Relaxed surfaces of HN3Mo3 (P-3m1)

Miller indices refer to the conventional cell with roughly a = 2.9 Å, c = 18.8 Å. A slab's termination, or an adsorbate's site, needn't be the most stable one. Unless it was free, the lattice is the bulk crystal's, which may come from another functional.

A (0001) slab (4 H, 12 Mo and 12 N atoms), relaxed in RPBE with the first 18 atoms held:
28
Lattice="2.8983 0 0 0 5.02 0 0 0 33.2414" pbc="T T F"
N 0 0 11.173
N 1.449 2.51 11.173
Mo 0 1.673 12.615
Mo 1.449 4.183 12.615
N 1.449 0.837 14.072
N 0 3.347 14.072
Mo 0 1.673 15.449
Mo 1.449 4.183 15.449
H 0 0 16.621
H 1.449 2.51 16.621
Mo 1.449 0.837 17.793
Mo 0 3.347 17.793
N 0 1.673 19.17
N 1.449 4.183 19.17
Mo 1.449 0.837 20.626
Mo 0 3.347 20.626
N 0 0 22.069
N 1.449 2.51 22.069
H 0 4.998 7.541
N 1.449 2.509 8.594
N 0 5.012 8.561
Mo 0 1.703 9.778
Mo 1.449 4.147 9.778
Mo 1.449 0.807 23.463
Mo 0 3.383 23.463
N 0 0.001 24.648
N 1.449 2.518 24.681
H 1.449 2.532 25.7

A (0001) slab with H added as an adsorbate (9 H, 24 Mo and 24 N atoms), relaxed in RPBE with the first 46 atoms held:
57
Lattice="2.8983 5.02 0 -2.8983 5.02 0 0 0 33.2414" pbc="T T F"
H 0 4.998 6.291
H 0 10.018 6.291
N -1.449 2.509 7.344
N 1.449 2.509 7.344
N 0 5.012 7.311
N 0 10.032 7.311
Mo 0 1.703 8.528
Mo -1.449 4.147 8.528
Mo 1.449 4.147 8.528
Mo 0 6.723 8.528
N 0 0 9.923
N -1.449 2.51 9.923
N 1.449 2.51 9.923
N 0 5.02 9.923
Mo 0 1.673 11.365
Mo -1.449 4.183 11.365
Mo 1.449 4.183 11.365
Mo 0 6.693 11.365
N 0 3.347 12.822
N -1.449 5.857 12.822
N 1.449 5.857 12.822
N 0 8.367 12.822
Mo 0 1.673 14.199
Mo -1.449 4.183 14.199
Mo 1.449 4.183 14.199
Mo 0 6.693 14.199
H 0 0 15.371
H -1.449 2.51 15.371
H 1.449 2.51 15.371
H 0 5.02 15.371
Mo 0 3.347 16.543
Mo -1.449 5.857 16.543
Mo 1.449 5.857 16.543
Mo 0 8.367 16.543
N 0 1.673 17.92
N -1.449 4.183 17.92
N 1.449 4.183 17.92
N 0 6.693 17.92
Mo 0 3.347 19.376
Mo -1.449 5.857 19.376
Mo 1.449 5.857 19.376
Mo 0 8.367 19.376
N 0 0 20.819
N -1.449 2.51 20.819
N 1.449 2.51 20.819
N 0 5.02 20.819
Mo 0 3.347 22.194
Mo -1.478 5.84 22.2
Mo 1.478 5.84 22.2
Mo 0 8.401 22.201
N 0 -0.001 23.417
N -1.446 2.513 23.42
N 1.446 2.513 23.42
N 0 5.016 23.421
H -1.43 2.521 24.44
H 1.43 2.521 24.44
H 0 5 24.441

A (0001) slab with OH added as an adsorbate (9 H, 24 Mo, 24 N and 1 O atoms), relaxed in RPBE with the first 46 atoms held:
58
Lattice="2.8983 5.02 0 -2.8983 5.02 0 0 0 33.2414" pbc="T T F"
H 0 4.998 6.291
H 0 10.018 6.291
N -1.449 2.509 7.344
N 1.449 2.509 7.344
N 0 5.012 7.311
N 0 10.032 7.311
Mo 0 1.703 8.528
Mo -1.449 4.147 8.528
Mo 1.449 4.147 8.528
Mo 0 6.723 8.528
N 0 0 9.923
N -1.449 2.51 9.923
N 1.449 2.51 9.923
N 0 5.02 9.923
Mo 0 1.673 11.365
Mo -1.449 4.183 11.365
Mo 1.449 4.183 11.365
Mo 0 6.693 11.365
N 0 3.347 12.822
N -1.449 5.857 12.822
N 1.449 5.857 12.822
N 0 8.367 12.822
Mo 0 1.673 14.199
Mo -1.449 4.183 14.199
Mo 1.449 4.183 14.199
Mo 0 6.693 14.199
H 0 0 15.371
H -1.449 2.51 15.371
H 1.449 2.51 15.371
H 0 5.02 15.371
Mo 0 3.347 16.543
Mo -1.449 5.857 16.543
Mo 1.449 5.857 16.543
Mo 0 8.367 16.543
N 0 1.673 17.92
N -1.449 4.183 17.92
N 1.449 4.183 17.92
N 0 6.693 17.92
Mo 0 3.347 19.376
Mo -1.449 5.857 19.376
Mo 1.449 5.857 19.376
Mo 0 8.367 19.376
N 0 0 20.819
N -1.449 2.51 20.819
N 1.449 2.51 20.819
N 0 5.02 20.819
Mo 0.006 3.366 22.15
Mo -0.005 8.387 22.15
Mo 1.449 5.849 22.164
N -1.447 2.523 23.367
N 0.077 4.971 23.468
N 2.813 4.968 23.465
N 1.452 2.783 23.608
Mo -1.453 5.861 23.851
H -1.436 2.543 24.388
H 1.447 3.388 24.436
O -1.532 5.996 25.805
H -0.675 6.038 26.258

A (0001) slab with OH added as an adsorbate (9 H, 24 Mo, 24 N and 1 O atoms), relaxed in RPBE with the first 46 atoms held:
58
Lattice="2.8983 5.02 0 -2.8983 5.02 0 0 0 33.2414" pbc="T T F"
H 0 4.998 6.291
H 0 10.018 6.291
N -1.449 2.509 7.344
N 1.449 2.509 7.344
N 0 5.012 7.311
N 0 10.032 7.311
Mo 0 1.703 8.528
Mo -1.449 4.147 8.528
Mo 1.449 4.147 8.528
Mo 0 6.723 8.528
N 0 0 9.923
N -1.449 2.51 9.923
N 1.449 2.51 9.923
N 0 5.02 9.923
Mo 0 1.673 11.365
Mo -1.449 4.183 11.365
Mo 1.449 4.183 11.365
Mo 0 6.693 11.365
N 0 3.347 12.822
N -1.449 5.857 12.822
N 1.449 5.857 12.822
N 0 8.367 12.822
Mo 0 1.673 14.199
Mo -1.449 4.183 14.199
Mo 1.449 4.183 14.199
Mo 0 6.693 14.199
H 0 0 15.371
H -1.449 2.51 15.371
H 1.449 2.51 15.371
H 0 5.02 15.371
Mo 0 3.347 16.543
Mo -1.449 5.857 16.543
Mo 1.449 5.857 16.543
Mo 0 8.367 16.543
N 0 1.673 17.92
N -1.449 4.183 17.92
N 1.449 4.183 17.92
N 0 6.693 17.92
Mo 0 3.347 19.376
Mo -1.449 5.857 19.376
Mo 1.449 5.857 19.376
Mo 0 8.367 19.376
N 0 0 20.819
N -1.449 2.51 20.819
N 1.449 2.51 20.819
N 0 5.02 20.819
Mo 0.004 3.38 22.201
Mo -1.42 5.84 22.219
Mo 1.422 5.848 22.186
Mo -0.002 8.364 22.191
N -1.451 2.519 23.414
N 0.025 5.023 23.424
N 2.873 5.021 23.442
N -1.443 7.531 23.424
H -1.47 2.547 24.435
H -1.425 7.507 24.445
O 2.753 5.013 24.852
H 1.773 4.991 24.968

A (0001) slab with OH added as an adsorbate (9 H, 24 Mo, 24 N and 1 O atoms), relaxed in RPBE with the first 46 atoms held:
58
Lattice="2.8983 5.02 0 -2.8983 5.02 0 0 0 33.2414" pbc="T T F"
H 0 4.998 6.291
H 0 10.018 6.291
N -1.449 2.509 7.344
N 1.449 2.509 7.344
N 0 5.012 7.311
N 0 10.032 7.311
Mo 0 1.703 8.528
Mo -1.449 4.147 8.528
Mo 1.449 4.147 8.528
Mo 0 6.723 8.528
N 0 0 9.923
N -1.449 2.51 9.923
N 1.449 2.51 9.923
N 0 5.02 9.923
Mo 0 1.673 11.365
Mo -1.449 4.183 11.365
Mo 1.449 4.183 11.365
Mo 0 6.693 11.365
N 0 3.347 12.822
N -1.449 5.857 12.822
N 1.449 5.857 12.822
N 0 8.367 12.822
Mo 0 1.673 14.199
Mo -1.449 4.183 14.199
Mo 1.449 4.183 14.199
Mo 0 6.693 14.199
H 0 0 15.371
H -1.449 2.51 15.371
H 1.449 2.51 15.371
H 0 5.02 15.371
Mo 0 3.347 16.543
Mo -1.449 5.857 16.543
Mo 1.449 5.857 16.543
Mo 0 8.367 16.543
N 0 1.673 17.92
N -1.449 4.183 17.92
N 1.449 4.183 17.92
N 0 6.693 17.92
Mo 0 3.347 19.376
Mo -1.449 5.857 19.376
Mo 1.449 5.857 19.376
Mo 0 8.367 19.376
N 0 0 20.819
N -1.449 2.51 20.819
N 1.449 2.51 20.819
N 0 5.02 20.819
Mo -0.023 3.361 22.226
Mo -1.45 5.832 22.232
Mo 0.022 8.381 22.237
Mo 1.447 5.857 22.263
N 0.001 0.004 23.391
N -1.447 2.516 23.401
N 1.446 2.513 23.447
N -0.003 5.021 23.387
H 1.364 2.492 24.477
H -0.559 2.344 25.64
O 0.259 2.301 26.17
H 0.286 1.38 26.476

A (0001) slab (8 H, 24 Mo and 24 N atoms), relaxed in RPBE with the first 46 atoms held:
56
Lattice="2.8983 5.02 0 -2.8983 5.02 0 0 0 33.2414" pbc="T T F"
H 0 4.998 6.291
H 0 10.018 6.291
N -1.449 2.509 7.344
N 1.449 2.509 7.344
N 0 5.012 7.311
N 0 10.032 7.311
Mo 0 1.703 8.528
Mo -1.449 4.147 8.528
Mo 1.449 4.147 8.528
Mo 0 6.723 8.528
N 0 0 9.923
N -1.449 2.51 9.923
N 1.449 2.51 9.923
N 0 5.02 9.923
Mo 0 1.673 11.365
Mo -1.449 4.183 11.365
Mo 1.449 4.183 11.365
Mo 0 6.693 11.365
N 0 3.347 12.822
N -1.449 5.857 12.822
N 1.449 5.857 12.822
N 0 8.367 12.822
Mo 0 1.673 14.199
Mo -1.449 4.183 14.199
Mo 1.449 4.183 14.199
Mo 0 6.693 14.199
H 0 0 15.371
H -1.449 2.51 15.371
H 1.449 2.51 15.371
H 0 5.02 15.371
Mo 0 3.347 16.543
Mo -1.449 5.857 16.543
Mo 1.449 5.857 16.543
Mo 0 8.367 16.543
N 0 1.673 17.92
N -1.449 4.183 17.92
N 1.449 4.183 17.92
N 0 6.693 17.92
Mo 0 3.347 19.376
Mo -1.449 5.857 19.376
Mo 1.449 5.857 19.376
Mo 0 8.367 19.376
N 0 0 20.819
N -1.449 2.51 20.819
N 1.449 2.51 20.819
N 0 5.02 20.819
Mo 0 3.384 22.211
Mo -1.449 5.828 22.211
Mo 1.449 5.827 22.213
Mo 0 8.404 22.212
N 0 0.003 23.396
N -1.449 2.52 23.429
N 1.449 2.519 23.429
N -0.001 5.023 23.395
H -1.449 2.534 24.449
H 1.448 2.531 24.449
